Relaxed structures from a DFT study of these cases:
- an O vacancy with added NH near the interface of amorphous HfO2 on amorphous In3GaZn2O8
- an O vacancy near the interface of amorphous HfO2 on amorphous In3GaZn2O8

They can include metastable forms and reference structures, such as a clean host or a free molecule. Learned potentials proposed many of the starting structures, and made any amorphous part.

A periodic cell (Ga10HHf40In30NO159Zn20, charge +1, net moment 1 μB), relaxed in r2SCAN:
261
Lattice="11 0 0 0 11 0 0 0 26.6804" pbc="T T T"
O 4.346 5.727 0.328
In 1.727 9.247 0.275
O 5.077 10.987 0.513
Ga 0.839 4.074 0.739
O 3.477 8.249 0.731
In 9.629 1.823 0.95
O 10.512 5.386 0.907
Zn 5.074 1.859 1.067
O 0.402 7.778 1.129
O 6.998 5.285 1.429
Zn 6.909 7.381 1.424
O 7.425 9.641 1.481
O 8.857 7.33 1.593
In 9.63 9.376 1.8
O 0.579 2.606 1.907
O 0.718 10.195 1.927
In 1.875 0.944 2.014
O 1.94 5.032 1.994
In 4.865 9.492 1.968
In 3.664 6.487 2.111
Zn 7.23 0.398 2.285
In 8.882 5.252 2.329
O 3.571 2.152 2.4
Ga 0.737 6.446 2.404
O 9.245 0.392 2.478
O 6.41 2.248 2.519
Zn 5.925 4.099 2.461
O 9.137 3.187 2.754
O 5.39 7.593 2.765
O 3.142 10.4 2.957
Zn 3.025 3.78 3.298
O 2.125 7.315 3.303
O 4.597 5.003 3.476
O 5.804 10.686 3.551
O 10.52 5.888 3.666
In 1.572 9.225 3.745
Zn 4.286 0.87 3.798
O 10.291 9.073 3.9
Zn 7.757 2.409 3.956
In 10.987 3.404 3.963
O 0.705 1.283 4.236
O 7.899 5.617 4.226
In 9.975 0.117 4.511
In 5.781 6.566 4.658
In 9.254 7.361 4.67
O 1.864 3.873 4.822
O 8.034 0.673 4.943
O 7.294 8.076 4.897
In 6.661 9.93 5.333
O 3.528 1.365 5.448
O 9.798 3.654 5.638
O 7.064 3.078 5.661
O 3.872 6.886 5.727
Ga 8.092 4.639 5.836
O 1.89 9.196 5.811
In 1.564 1.3 6.192
In 2.628 5.238 6.207
O 6.317 5.471 6.345
O 4.764 9.703 6.36
O 10.726 0.071 6.511
O 9.906 7.967 6.545
Ga 3.409 8.433 6.594
Zn 5.501 3.573 6.843
Ga 4.267 0.424 6.855
In 7.652 1.429 6.947
Zn 0.331 9.194 6.965
O 7.495 10.356 7.21
O 5.586 1.56 7.398
O 8.813 5.345 7.425
O 1.018 5.559 7.432
O 3.819 4.183 7.495
In 10.568 4.01 7.655
O 2.738 0.368 7.853
O 0.864 2.314 7.911
Ga 9.148 7.086 7.926
O 9.091 2.324 8.089
Zn 6.451 6.036 8.141
O 2.976 8.086 8.401
In 10.35 0.588 8.548
O 7.551 7.577 8.75
O 6.365 4.052 8.786
O 0.549 9.753 8.866
Zn 1.43 6.699 8.956
In 7.059 9.699 9.103
Zn 2.135 2.03 9.346
O 10.421 7.03 9.265
Zn 5.435 1.314 9.395
In 4.353 4.449 9.536
In 2.671 9.925 9.458
O 4.969 10.387 9.606
O 7.296 1.162 9.715
O 9.1 10.034 9.725
In 8.039 3.347 9.757
O 10.058 4.257 9.784
O 5.335 6.402 9.751
O 4.012 2.442 9.881
O 2.679 5.639 10.181
Ga 10.541 8.789 10.251
O 10.462 1.216 10.504
O 2.316 0.51 10.727
In 3.75 7.352 10.696
O 1.334 7.923 10.737
Ga 9.813 5.916 10.772
In 7 7.067 11.018
In 8.566 0.56 11.25
O 1.664 2.997 11.163
O 8.025 5.275 11.17
O 6.663 9.113 11.174
O 9.177 7.668 11.307
In 10.629 3.053 11.591
O 3.531 9.171 11.58
Ga 5.152 10.142 11.577
Zn 0.76 0.364 11.807
O 8.527 2.693 11.758
In 3.56 1.942 11.913
O 4.029 4.087 12.086
In 2.046 4.836 12.07
O 10.831 9.676 12.071
O 10.88 5.241 12.174
O 5.45 0.922 12.255
O 5.25 6.817 12.453
In 1.337 8.303 12.795
Zn 8.126 4.25 12.925
O 10.817 1.491 13.14
H 6.096 3.124 13.102
In 9.12 8.762 13.081
O 8.159 10.716 13.083
Ga 5.019 5.141 13.206
O 2.246 6.458 13.451
O 2.642 0.965 13.552
N 6.386 3.93 13.655
O 5.221 9.858 13.655
O 1.234 3.845 13.94
O 10.656 7.51 13.92
Zn 5.803 8.014 13.945
O 7.665 7.634 13.984
Hf 6.346 0.432 14.245
Zn 3.405 10.32 14.346
O 9.354 4.463 14.412
Hf 0.1 5.593 14.397
Zn 9.709 0.63 14.538
Hf 1.241 1.953 14.633
O 2.212 8.78 14.684
O 4.384 5.367 14.979
O 5.17 1.931 15.094
O 0.427 0.018 15.408
O 8.054 0.461 15.419
Hf 3.097 6.973 15.378
Zn 8.343 6.817 15.539
O 10.313 2.449 15.568
O 4.854 8.01 15.651
Hf 5.797 3.905 15.753
O 1.522 5.817 15.957
O 2.401 2.364 16.229
O 9.998 5.991 16.238
O 5.814 10.771 16.169
O 7.087 5.395 16.302
O 3.076 10.738 16.274
O 7.435 2.811 16.421
Hf 9.158 3.96 16.484
Hf 1.336 9.752 16.678
Hf 4.309 1.218 16.856
O 7.613 7.954 17.024
Hf 5.772 8.952 17.188
Hf 7.77 0.944 17.334
O 4.611 3.406 17.301
O 2.454 7.861 17.285
O 10.768 8.321 17.377
O 0.085 4.091 17.569
Hf 0.629 6.46 17.7
O 9.453 10.707 17.681
Hf 1.988 3.342 17.9
O 9.267 2.12 18.184
O 5.915 1.282 18.316
O 8.605 4.698 18.264
Hf 7.056 6.061 18.303
Hf 9.007 8.831 18.349
O 5.275 7.393 18.399
O 4.461 9.915 18.513
O 7.194 10.031 18.513
O 1.277 10.684 18.467
O 3.34 1.907 18.677
O 2.155 5.186 18.739
O 0.882 2.152 19.121
Hf 10.479 0.576 19.231
O 5.949 4.832 19.258
Hf 5.219 3.019 19.429
Hf 10.052 3.689 19.449
Hf 3.581 8.16 19.38
O 10.663 5.872 19.508
O 8.308 7.197 19.481
O 1.464 7.72 19.731
O 9.996 9.487 19.999
Hf 5.879 10.703 20.037
Hf 2.49 0.689 20.096
O 6.817 2.471 20.481
O 4.502 1.044 20.726
O 9.803 1.945 20.685
Hf 1.512 5.781 20.661
O 3.607 6.589 20.662
O 2.697 9.714 20.73
O 8.718 4.502 20.752
O 5.061 9.037 20.896
O 0.62 0.19 21.004
O 0.475 3.99 21.045
O 4.283 3.701 21.13
Hf 9.271 6.357 21.148
Hf 0.686 9.078 21.201
O 7.314 10.665 21.382
O 2.281 1.931 21.722
O 0.086 6.983 21.88
Hf 7.476 3.484 21.996
Hf 0.292 2.138 22.093
O 8.014 7.626 22.091
Hf 4.39 5.499 22.223
O 6.406 5.209 22.37
O 2.25 5.636 22.547
Hf 4.141 2.15 22.65
Hf 3.895 9.13 22.596
Hf 8.196 9.539 22.67
O 1.953 8.561 22.82
O 10.214 9.402 22.797
O 4.188 0.029 23.112
O 8.85 5.382 23.092
O 6.185 2.353 23.244
O 8.906 2.609 23.262
O 4.8 7.369 23.272
O 4.031 4.05 23.619
O 0.596 0.67 23.727
O 0.442 3.246 23.814
Hf 7.252 6.595 23.809
Hf 1.347 6.867 23.843
O 7.268 8.656 24.268
O 8.616 10.925 24.255
Hf 9.73 4.197 24.535
O 3.214 1.832 24.557
Hf 7.521 1.702 24.68
Hf 10.504 10.242 24.7
O 6.131 0.188 24.922
O 10.923 5.904 24.905
O 3.742 9.192 24.857
O 5.75 5.783 24.993
O 2.801 6.3 25.058
O 0.584 8.497 25.245
Hf 4.125 0.113 25.262
Hf 1.179 1.884 25.275
O 8.046 3.511 25.477
O 8.389 6.279 25.505
Hf 3.869 4.301 25.595
Hf 4.485 7.375 25.599
Hf 7.277 9.89 26.088
O 10.85 0.553 26.21
O 10.6 3.114 26.193
O 9.286 9.146 26.221
O 5.305 3.129 26.337
O 2.173 3.506 26.278
Zn 6.766 4.685 26.301
Hf 10.025 7.107 26.356
O 2.39 0.305 26.513
O 7.927 0.962 26.642
O 6.044 8.278 26.562

A periodic cell (Ga10HHf40In30NO159Zn20, charge +1, net moment 1 μB), relaxed in r2SCAN:
261
Lattice="11 0 0 0 11 0 0 0 26.6804" pbc="T T T"
O 7.906 0.961 0
O 4.324 5.732 0.335
In 1.717 9.255 0.272
O 5.054 0.007 0.531
O 3.46 8.253 0.74
Ga 0.835 4.081 0.75
O 10.508 5.393 0.917
In 9.622 1.831 0.957
Zn 5.042 1.883 1.067
O 0.397 7.783 1.138
O 6.973 5.302 1.438
Zn 6.9 7.401 1.435
O 7.424 9.631 1.48
O 8.85 7.332 1.606
In 9.616 9.384 1.806
O 0.559 2.617 1.917
O 0.702 10.202 1.926
In 1.857 0.952 2.016
O 1.924 5.027 2.025
In 4.844 9.496 1.966
In 3.646 6.49 2.118
Zn 7.212 0.42 2.217
In 8.861 5.255 2.323
O 3.542 2.172 2.391
Ga 0.72 6.449 2.411
O 9.227 0.401 2.488
O 6.372 2.258 2.535
Zn 5.904 4.11 2.465
O 9.105 3.191 2.751
O 5.371 7.599 2.773
O 3.129 10.414 2.964
Zn 3.004 3.779 3.328
O 2.107 7.318 3.313
O 4.573 5.005 3.489
O 5.806 10.697 3.522
O 10.505 5.876 3.673
In 1.554 9.234 3.731
Zn 4.301 0.893 3.767
O 10.275 9.078 3.907
Zn 7.731 2.396 3.961
In 10.957 3.423 3.951
O 0.685 1.294 4.221
O 7.876 5.614 4.226
In 9.96 0.127 4.518
In 5.771 6.563 4.654
In 9.239 7.359 4.666
O 1.838 3.835 4.867
O 7.281 8.072 4.899
O 8.021 0.678 4.961
In 6.654 9.936 5.3
O 3.545 1.433 5.407
O 9.762 3.643 5.626
O 7.031 3.069 5.672
O 3.86 6.88 5.724
Ga 8.054 4.633 5.832
O 1.865 9.184 5.795
In 1.561 1.405 6.15
In 2.62 5.237 6.221
O 4.736 9.736 6.3
O 6.288 5.473 6.352
O 10.733 0.093 6.508
O 9.877 7.97 6.548
Ga 3.403 8.452 6.534
Ga 4.261 0.463 6.802
Zn 5.468 3.566 6.841
Zn 0.305 9.202 6.942
In 7.614 1.414 6.971
O 7.458 10.336 7.197
O 5.558 1.566 7.436
O 8.783 5.345 7.415
O 0.962 5.561 7.385
O 3.805 4.195 7.519
In 10.521 4.004 7.635
O 2.714 0.44 7.776
O 0.844 2.346 7.908
Ga 9.092 7.093 7.915
O 9.073 2.32 8.083
Zn 6.416 6.035 8.153
O 2.979 8.133 8.354
In 10.349 0.58 8.54
O 6.358 4.064 8.784
O 7.504 7.569 8.753
O 0.55 9.733 8.853
Zn 1.279 6.579 8.97
In 7.029 9.697 9.092
Zn 2.12 2.082 9.336
O 10.327 7.02 9.284
In 2.652 10.03 9.344
Zn 5.392 1.258 9.454
In 4.379 4.427 9.573
O 4.875 10.331 9.578
O 7.276 1.107 9.657
In 8.024 3.343 9.727
O 9.103 9.995 9.704
O 10.028 4.268 9.783
O 5.317 6.397 9.815
O 3.993 2.44 9.899
O 2.658 5.577 10.102
In 3.621 7.437 10.338
Ga 10.541 8.77 10.252
O 10.438 1.195 10.498
O 2.287 0.514 10.703
O 1.317 7.793 10.674
Ga 9.751 5.909 10.816
O 1.657 3 11.147
In 7.001 7.093 11.056
O 6.625 9.143 11.135
In 8.532 0.521 11.213
O 7.974 5.245 11.221
O 9.159 7.665 11.38
In 10.606 3.028 11.564
O 3.501 9.056 11.606
Ga 5.091 10.1 11.602
O 8.487 2.676 11.707
Zn 0.774 0.38 11.859
In 3.514 1.933 11.931
In 2.007 4.846 11.998
O 10.959 9.626 12.037
O 5.377 0.903 12.102
O 4.114 4.117 12.126
O 10.862 5.206 12.167
O 5.663 6.804 12.68
In 1.577 8.296 12.708
H 6.006 2.852 12.852
Zn 8.015 4.159 12.918
O 10.831 1.537 13.126
In 9.308 8.818 13.143
O 8.183 10.744 13.052
Ga 4.511 5.534 13.203
O 2.781 6.475 13.246
O 2.565 0.983 13.551
N 6.658 2.883 13.641
O 5.247 9.978 13.657
O 10.905 7.45 13.808
O 1.27 3.943 13.913
Zn 5.989 8.199 14.005
Hf 6.437 0.605 14.202
O 7.858 7.947 14.222
O 9.108 4.699 14.387
Hf 0 5.558 14.389
Zn 3.429 10.411 14.367
Zn 9.755 0.765 14.617
Hf 1.179 2.062 14.697
O 2.311 8.751 14.667
O 4.449 5.304 15.025
O 5.02 1.939 15.107
O 8.098 0.457 15.41
O 0.459 10.988 15.385
Hf 3.164 7.068 15.478
O 10.398 2.528 15.591
Zn 8.298 6.721 15.553
Hf 5.77 3.84 15.749
O 4.943 8.033 15.661
O 1.52 5.903 15.855
O 10.012 5.955 16.249
O 5.887 10.855 16.21
O 2.426 2.405 16.259
O 7.011 5.375 16.307
O 3.094 10.728 16.299
O 7.436 2.774 16.407
Hf 9.173 3.896 16.431
Hf 1.321 9.781 16.686
Hf 4.324 1.189 16.911
O 7.622 7.917 17.081
Hf 5.825 8.987 17.214
Hf 7.773 0.906 17.336
O 4.743 3.405 17.335
O 2.513 7.872 17.305
O 10.798 8.295 17.37
O 0.089 4.117 17.606
Hf 0.62 6.41 17.659
O 9.477 10.681 17.675
Hf 1.953 3.328 17.939
O 8.597 4.663 18.228
O 9.229 2.083 18.255
Hf 7.061 6.041 18.309
Hf 9.035 8.805 18.347
O 5.943 1.284 18.379
O 5.279 7.424 18.402
O 4.485 9.956 18.521
O 7.226 10.027 18.542
O 1.274 10.696 18.476
O 3.358 1.942 18.701
O 2.164 5.198 18.712
O 0.868 2.136 19.148
Hf 10.457 0.569 19.256
O 5.951 4.864 19.332
Hf 10.016 3.683 19.448
Hf 3.602 8.183 19.39
Hf 5.252 3.034 19.47
O 10.66 5.896 19.503
O 8.312 7.184 19.496
O 1.485 7.743 19.752
O 9.999 9.482 20.01
Hf 2.49 0.701 20.108
Hf 5.896 10.73 20.058
O 6.822 2.482 20.542
Hf 1.512 5.801 20.645
O 9.802 1.952 20.726
O 8.7 4.516 20.746
O 3.615 6.594 20.651
O 2.708 9.735 20.746
O 4.505 1.054 20.751
O 5.068 9.054 20.909
O 0.623 0.196 21.017
O 0.473 4.006 21.034
O 4.272 3.707 21.146
Hf 9.276 6.362 21.145
Hf 0.695 9.086 21.207
O 7.329 10.68 21.404
O 2.285 1.94 21.733
O 0.087 6.992 21.887
Hf 7.493 3.51 22.04
Hf 0.3 2.159 22.097
O 8.024 7.627 22.109
Hf 4.384 5.51 22.215
O 6.396 5.22 22.397
O 2.249 5.651 22.535
Hf 3.896 9.147 22.604
Hf 4.144 2.163 22.664
Hf 8.199 9.541 22.683
O 1.955 8.573 22.831
O 10.213 9.413 22.811
O 4.187 0.042 23.131
O 8.836 5.36 23.098
O 6.183 2.374 23.281
O 8.897 2.612 23.308
O 4.79 7.38 23.282
O 4.022 4.068 23.624
O 0.594 0.682 23.738
O 0.436 3.263 23.824
Hf 7.249 6.596 23.817
Hf 1.341 6.873 23.834
O 7.262 8.655 24.28
O 8.604 10.925 24.282
O 3.212 1.85 24.573
Hf 9.723 4.205 24.56
Hf 7.51 1.712 24.708
Hf 10.502 10.253 24.706
O 6.125 0.19 24.942
O 10.92 5.915 24.909
O 3.731 9.203 24.872
O 5.746 5.797 25.01
O 2.792 6.304 25.057
Hf 4.117 0.124 25.274
Hf 1.172 1.896 25.282
O 0.579 8.505 25.251
O 8.049 3.51 25.525
O 8.393 6.274 25.512
Hf 3.858 4.308 25.596
Hf 4.471 7.381 25.601
Hf 7.275 9.881 26.084
O 10.837 0.567 26.22
O 10.6 3.122 26.205
O 9.286 9.146 26.229
O 5.302 3.139 26.337
O 2.167 3.514 26.294
Zn 6.755 4.695 26.31
Hf 10.027 7.116 26.36
O 2.375 0.314 26.519
O 6.025 8.29 26.571

A periodic cell (Ga10HHf40In30NO159Zn20, charge +1, net moment 1 μB), relaxed in r2SCAN:
261
Lattice="11 0 0 0 11 0 0 0 26.6804" pbc="T T T"
O 4.348 5.736 0.337
In 1.723 9.249 0.275
O 5.067 0.005 0.519
O 3.473 8.256 0.733
Ga 0.837 4.081 0.751
In 9.625 1.834 0.949
O 10.507 5.393 0.918
Zn 5.046 1.875 1.071
O 0.4 7.783 1.141
O 6.994 5.297 1.431
Zn 6.899 7.384 1.426
O 7.408 9.646 1.482
O 8.848 7.336 1.597
In 9.605 9.386 1.789
O 0.571 2.616 1.922
O 0.69 10.214 1.909
In 1.867 0.957 1.987
O 1.937 5.051 1.992
In 4.861 9.502 1.963
In 3.648 6.504 2.113
Zn 7.202 0.418 2.249
In 8.873 5.26 2.333
O 3.556 2.166 2.41
Zn 5.897 4.118 2.443
Ga 0.722 6.447 2.418
O 9.22 0.405 2.47
O 6.402 2.271 2.495
O 9.132 3.199 2.765
O 5.38 7.604 2.768
O 3.122 10.409 2.928
Zn 3.005 3.797 3.299
O 2.105 7.331 3.312
O 4.583 5.016 3.477
O 5.78 10.707 3.547
O 10.502 5.889 3.68
In 1.532 9.246 3.699
Zn 4.244 0.867 3.802
Zn 7.728 2.433 3.931
O 10.252 9.079 3.886
In 10.964 3.396 3.993
O 0.672 1.282 4.247
O 7.884 5.629 4.238
In 9.94 0.121 4.487
In 5.75 6.579 4.663
In 9.223 7.372 4.66
O 1.833 3.921 4.803
O 7.995 0.681 4.919
O 7.267 8.089 4.918
In 6.628 9.943 5.331
O 3.465 1.35 5.451
O 7.011 3.112 5.63
O 9.747 3.592 5.674
O 3.818 6.905 5.689
Ga 8.064 4.654 5.844
O 1.838 9.316 5.759
In 1.51 1.19 6.204
In 2.577 5.263 6.21
O 4.729 9.705 6.336
O 6.294 5.509 6.365
O 10.634 0.054 6.503
O 9.886 7.941 6.544
Ga 3.334 8.466 6.521
Ga 4.225 0.414 6.842
Zn 5.471 3.619 6.847
In 7.634 1.466 6.868
Zn 0.295 9.185 6.954
O 7.42 10.406 7.24
O 5.558 1.575 7.349
O 8.8 5.314 7.437
O 3.784 4.214 7.493
O 0.98 5.529 7.465
In 10.535 3.979 7.685
O 2.726 0.333 7.894
O 0.801 2.258 7.907
Ga 9.144 7.048 7.925
O 8.954 2.267 8.191
Zn 6.359 6.061 8.176
O 2.821 8.107 8.265
In 10.292 0.585 8.544
O 7.537 7.546 8.747
O 6.309 4.095 8.795
O 0.451 9.764 8.851
Zn 1.45 6.728 8.952
In 7.006 9.615 9.094
Zn 5.354 1.29 9.266
Zn 2.128 1.949 9.303
O 10.406 7.034 9.279
In 4.291 4.477 9.537
In 2.595 9.803 9.51
O 4.996 10.381 9.617
O 8.995 10.094 9.733
In 7.963 3.386 9.833
O 10.024 4.247 9.793
O 5.261 6.448 9.827
O 3.979 2.45 9.876
O 7.041 1.405 10.179
O 2.632 5.666 10.218
Ga 10.484 8.804 10.249
O 10.479 1.222 10.496
O 2.31 0.472 10.722
O 1.327 8.051 10.706
Ga 9.794 5.915 10.771
In 6.983 7.039 11.033
O 1.663 3.016 11.142
In 3.732 7.212 11.095
O 8.005 5.255 11.173
O 6.66 9.08 11.194
In 8.636 0.577 11.296
O 9.145 7.672 11.317
H 6.115 1.343 11.462
In 10.647 3.056 11.592
O 3.529 9.177 11.584
Ga 5.152 10.085 11.569
Zn 0.772 0.374 11.835
O 8.601 2.71 11.834
In 3.469 1.984 11.899
O 10.759 9.71 12.047
O 4.04 4.101 12.11
In 2.022 4.836 12.109
O 5.477 0.981 12.177
O 10.875 5.278 12.168
O 5.348 6.807 12.55
In 1.32 8.368 12.789
Zn 8.062 4.181 12.935
O 10.846 1.48 13.146
In 9.102 8.802 13.095
O 8.076 10.74 13.085
O 2.56 6.617 13.193
Ga 4.974 5.135 13.294
O 2.648 1.037 13.564
O 5.212 9.956 13.613
N 6.417 4.075 13.808
O 1.213 3.933 13.94
O 10.687 7.538 13.877
Zn 5.842 8.111 13.971
O 7.69 7.725 14.072
Hf 6.414 0.451 14.333
Zn 3.371 10.393 14.345
O 9.217 4.631 14.418
Hf 10.985 5.622 14.382
Zn 9.788 0.712 14.689
Hf 1.173 2.042 14.698
O 2.234 8.802 14.659
O 4.308 5.345 15.042
O 5.215 1.951 15.118
Hf 3.132 7.032 15.362
O 0.491 10.96 15.391
O 8.105 0.44 15.471
O 10.411 2.439 15.647
Zn 8.304 6.751 15.565
O 4.892 8.043 15.658
O 1.488 5.937 15.83
Hf 5.788 3.922 15.857
O 2.448 2.36 16.236
O 5.84 10.758 16.173
O 10.008 5.984 16.262
O 3.114 10.719 16.295
O 7.471 2.827 16.437
Hf 9.257 3.892 16.431
O 6.965 5.468 16.362
Hf 1.354 9.753 16.697
Hf 4.318 1.201 16.873
O 7.655 7.955 17.062
Hf 5.823 8.938 17.221
O 2.503 7.853 17.282
Hf 7.813 0.96 17.392
O 4.566 3.42 17.373
O 10.807 8.31 17.39
O 0.156 4.124 17.581
Hf 0.654 6.431 17.665
O 9.502 10.71 17.698
Hf 2.049 3.329 17.921
O 8.65 4.682 18.215
O 5.937 1.29 18.32
O 9.261 2.108 18.274
Hf 7.105 6.04 18.348
O 5.31 7.393 18.424
Hf 9.055 8.831 18.357
O 4.503 9.915 18.53
O 7.234 10.051 18.53
O 1.301 10.687 18.493
O 3.36 1.857 18.687
O 2.193 5.202 18.722
O 0.906 2.164 19.14
Hf 10.505 0.586 19.261
O 5.99 4.809 19.293
Hf 10.079 3.704 19.442
Hf 3.611 8.161 19.385
Hf 5.237 3.005 19.464
O 10.692 5.888 19.509
O 8.352 7.208 19.506
O 1.502 7.735 19.749
O 10.022 9.495 20.021
Hf 2.511 0.678 20.121
Hf 5.907 10.709 20.056
O 6.839 2.45 20.506
O 4.53 1.05 20.745
O 9.837 1.966 20.725
O 8.721 4.516 20.728
Hf 1.541 5.794 20.65
O 3.64 6.589 20.664
O 2.73 9.714 20.75
O 5.094 9.045 20.918
O 0.646 0.195 21.029
O 4.29 3.704 21.143
O 0.497 4.014 21.052
Hf 9.305 6.358 21.154
Hf 0.711 9.081 21.211
O 7.345 10.67 21.396
O 2.308 1.941 21.733
O 0.113 6.991 21.891
Hf 7.511 3.487 22
Hf 0.325 2.161 22.103
O 8.04 7.62 22.104
Hf 4.406 5.504 22.23
O 6.421 5.204 22.381
O 2.27 5.648 22.545
Hf 3.914 9.137 22.606
Hf 4.16 2.158 22.667
Hf 8.217 9.534 22.677
O 1.972 8.569 22.838
O 10.231 9.404 22.812
O 4.194 0.037 23.123
O 8.865 5.367 23.088
O 6.201 2.366 23.256
O 8.912 2.614 23.29
O 4.814 7.37 23.283
O 4.041 4.058 23.63
O 0.608 0.68 23.738
O 0.45 3.263 23.83
Hf 7.265 6.589 23.809
Hf 1.357 6.87 23.838
O 7.277 8.651 24.274
O 8.621 10.923 24.266
O 3.223 1.844 24.572
Hf 9.732 4.208 24.554
Hf 7.528 1.707 24.688
Hf 10.514 10.253 24.704
O 6.135 0.191 24.927
O 10.936 5.912 24.915
O 3.753 9.197 24.865
O 5.761 5.789 25.002
O 2.808 6.3 25.062
Hf 4.128 0.119 25.268
Hf 1.181 1.896 25.282
O 0.588 8.503 25.254
O 8.056 3.506 25.507
O 8.409 6.264 25.501
Hf 3.864 4.31 25.602
Hf 4.491 7.377 25.599
Hf 7.28 9.889 26.081
O 10.847 0.57 26.215
O 10.607 3.125 26.205
O 9.289 9.149 26.228
O 5.303 3.143 26.348
O 2.178 3.506 26.3
Zn 6.765 4.684 26.305
Hf 10.034 7.112 26.361
O 2.385 0.308 26.515
O 6.042 8.286 26.564
O 7.925 0.958 26.653
